Relaxed point defects in Zn2MgS3 (Cc)

Each is one defect in a periodic cell, named by the atoms that it adds and removes. Nearby atoms may have rearranged, and its site needn't be the most stable one. Unless it was free, the lattice is the bulk crystal's, which may come from another functional.

One Zn vacancy (Mg10S30Zn19), relaxed in r2SCAN:
59
Lattice="-8.9363 0 6.3102 7.8336 5.8213 6.3327 -15.6671 0 -12.6655" pbc="T T T"
Mg -13.344 1.112 -9.648
S -17.826 0.954 -8.694
Zn -17.891 0.769 -6.392
Zn -14.602 2.928 -6.364
S -22.524 0.933 -5.713
Zn -11.195 0.996 -5.733
S -15.723 1.036 -5.589
S -8.961 1.013 -5.556
S -12.381 2.892 -5.528
S -8.937 4.84 -5.498
S -19.746 1.475 -3.396
Zn -8.884 4.858 -3.174
Mg -8.938 0.886 -3.087
Mg -15.671 1.112 -3.135
Zn -12.292 2.926 -3.143
Zn -5.588 2.942 -3.136
S -13.405 4.831 -2.465
S -13.338 0.983 -2.353
S -10.052 2.945 -2.416
S -3.376 3.225 -2.36
S -6.65 4.909 -2.434
S -6.646 1.008 -2.333
S -16.811 3.035 -2.337
Zn -10.013 2.764 -0.083
Zn -16.753 2.98 -0.074
Mg -13.46 4.755 -0.056
Zn -13.426 0.934 -0.006
Zn -6.698 0.942 0.004
Zn -0.127 0.94 -0.049
Zn -3.347 2.972 -0.021
Mg -6.735 4.852 -0.004
S -11.115 4.668 0.64
S -11.218 0.958 0.747
S -4.476 1.06 0.705
S -14.581 2.792 0.839
S -7.844 2.825 0.794
S -1.179 2.849 0.846
S -4.442 4.852 0.901
Zn -11.104 4.996 2.917
Mg -4.451 1.018 3.125
Zn -7.866 2.905 3.147
Mg -11.268 1.1 3.19
Zn -1.09 2.888 3.204
Zn 2.34 4.93 3.204
Zn -4.458 4.843 3.284
S -8.968 4.851 3.846
S 4.497 4.866 3.837
S -8.929 1 3.935
S -5.645 2.972 3.987
S 1.125 3.02 3.964
S -2.278 4.697 4.124
Mg 4.484 4.853 6.198
Zn -5.764 2.846 6.306
Mg -8.963 4.804 6.274
Mg -2.299 4.663 6.64
S -6.67 4.826 7.126
S 0.06 4.842 7.185
S -3.634 2.375 7.388
Zn 0.003 4.832 9.568
